Relaxed structures from a DFT study of gaseous GeH2(OMe2); name: (dimethyl ether)dihydridogermanium

They can include metastable forms and fragments. An ion may have rearranged or come apart. Learned potentials proposed many of the starting structures.

The neutral form of GeH2(OMe2) (2 C, 1 Ge, 8 H and 1 O atoms, singlet), relaxed in ωB97X-D3(BJ):
12
pbc="F F F"
Ge 2.14 -0.247 0.076
H 1.593 -1.139 -1.132
H 1.913 -1.418 1.126
C -0.324 1.373 -0.442
O 0.083 0.314 0.426
C -0.869 -0.752 0.464
H 0.445 2.141 -0.388
H -0.412 1.006 -1.47
H -1.283 1.772 -0.102
H -1.834 -0.36 0.798
H -0.962 -1.205 -0.527
H -0.491 -1.486 1.17

The cation of GeH2(OMe2) (2 C, 1 Ge, 8 H and 1 O atoms, charge +1, doublet), relaxed in ωB97X-D3(BJ):
12
pbc="F F F"
Ge 0.786 -1.761 -0.47
H 1.598 -2.051 0.8
H 1.553 -1.391 -1.746
C -0.442 0.86 -1.034
O 0.126 -0.008 -0.004
C -0.4 0.246 1.335
H 0.06 0.621 -1.969
H -1.514 0.676 -1.103
H -0.233 1.889 -0.745
H 0.13 -0.412 2.019
H -0.193 1.288 1.575
H -1.471 0.043 1.341

The anion of GeH2(OMe2) (2 C, 1 Ge, 8 H and 1 O atoms, charge -1, doublet), relaxed in ωB97X-D3(BJ):
12
pbc="F F F"
Ge 0.258 2.684 -1.803
H 0.465 1.148 -2.266
H 0.672 2.325 -0.282
C -1.302 -0.469 0.477
O -0.345 -1.508 0.574
C 0.97 -0.993 0.493
H -1.165 0.12 -0.437
H -2.289 -0.937 0.479
H -1.223 0.219 1.331
H 1.111 -0.397 -0.416
H 1.653 -1.846 0.496
H 1.194 -0.346 1.354
